Relaxed structures: Im-3m Na(110) on Im-3m Ta(110)

6 cells of Na(110) on 10 of Ta(110), with [001] along [1-1-5]; the film is strained by +4.0% and −0.6% in the plane and −1.4% along its normal. The learned potential PET-MAD placed the film on the substrate, for up to three pairs of terminations. DFT then relaxed up to 6 Å on each side of the interface, with the rest of the substrate held and the rest of the film rigid, and the same atoms of each slab alone.

The interface (Na24Ta50), relaxed in r2SCAN+rVV10:
74
Lattice="-6.6563 -5.3791 0 7.6072 -5.3791 0 0 0 34.56" pbc="T T F"
Ta 0.001 -8.071 6.874
Ta 2.853 -8.071 6.874
Ta -3.803 -5.382 6.874
Ta -0.95 -5.382 6.874
Ta 1.902 -5.382 6.874
Ta 4.755 -5.382 6.874
Ta -1.901 -2.692 6.874
Ta 0.951 -2.692 6.874
Ta 3.804 -2.692 6.874
Ta 0.001 -0.003 6.874
Ta 1.902 -9.414 9.079
Ta -1.901 -6.725 9.079
Ta 0.951 -6.725 9.079
Ta 3.804 -6.725 9.079
Ta -2.852 -4.035 9.079
Ta 0 -4.035 9.079
Ta 2.853 -4.035 9.079
Ta 5.706 -4.035 9.079
Ta -0.951 -1.346 9.079
Ta 1.902 -1.346 9.079
Ta 0 -8.069 11.444
Ta 2.853 -8.069 11.444
Ta -3.804 -5.379 11.444
Ta -0.951 -5.379 11.444
Ta 1.902 -5.379 11.444
Ta 4.755 -5.379 11.444
Ta -1.902 -2.69 11.444
Ta 0.951 -2.69 11.444
Ta 3.804 -2.69 11.444
Ta 0 0 11.444
Ta -1.897 -6.713 13.737
Ta 0 -4.034 13.748
Ta 2.861 -4.04 13.75
Ta 1.895 -1.356 13.738
Ta -0.944 -9.414 13.753
Ta 1.895 -9.412 13.754
Ta 0.957 -6.713 13.753
Ta 3.804 -6.723 13.767
Ta -2.862 -4.028 13.751
Ta -0.956 -1.354 13.755
Ta -2.81 -8.051 15.956
Ta 2.822 -8.081 16.035
Ta 0.012 -8.036 15.997
Ta -3.847 -5.401 15.958
Ta 1.939 -5.376 16.028
Ta 4.79 -5.366 16.035
Ta -0.974 -5.349 15.988
Ta -1.94 -2.692 16.031
Ta 0.969 -2.721 15.993
Ta -0.01 -0.026 16.002
Na 0.443 -9.364 18.933
Na 3.78 -6.691 18.915
Na 0.25 -5.824 18.924
Na -3.304 -4.801 18.937
Na 3.257 -3.186 18.94
Na -0.28 -2.12 18.92
Na 2.142 -8.027 22.017
Na -1.525 -7.139 21.983
Na -5.163 -6.228 21.988
Na 5.431 -5.342 22.017
Na 1.787 -4.452 22.063
Na -1.813 -3.536 22.054
Na 0.459 -9.372 24.97
Na 3.787 -6.682 24.97
Na 0.142 -5.786 24.97
Na -3.503 -4.889 24.97
Na 3.47 -3.096 24.97
Na -0.175 -2.2 24.97
Na 2.123 -8.023 27.883
Na -1.522 -7.127 27.883
Na -5.167 -6.23 27.883
Na 5.451 -5.333 27.883
Na 1.806 -4.437 27.883
Na -1.839 -3.54 27.883

The strained slab of Im-3m Na(110) alone (Na24), relaxed in r2SCAN+rVV10:
24
Lattice="-6.6563 -5.3791 0 7.6072 -5.3791 0 0 0 22.4" pbc="T T F"
Na 3.786 -6.683 6.643
Na 0.14 -5.79 6.648
Na -3.503 -4.891 6.644
Na 3.472 -3.097 6.644
Na -0.174 -2.203 6.647
Na 0.46 -9.375 6.65
Na 2.126 -8.026 9.704
Na -1.52 -7.138 9.705
Na -5.165 -6.233 9.704
Na 5.451 -5.345 9.704
Na 1.808 -4.44 9.702
Na -1.837 -3.552 9.703
Na 0.46 -9.371 12.637
Na 3.788 -6.681 12.637
Na 0.143 -5.785 12.637
Na -3.502 -4.888 12.637
Na 3.471 -3.095 12.637
Na -0.174 -2.199 12.637
Na 2.125 -8.022 15.55
Na -1.521 -7.125 15.55
Na -5.166 -6.229 15.55
Na 5.453 -5.332 15.55
Na 1.807 -4.436 15.55
Na -1.838 -3.539 15.55
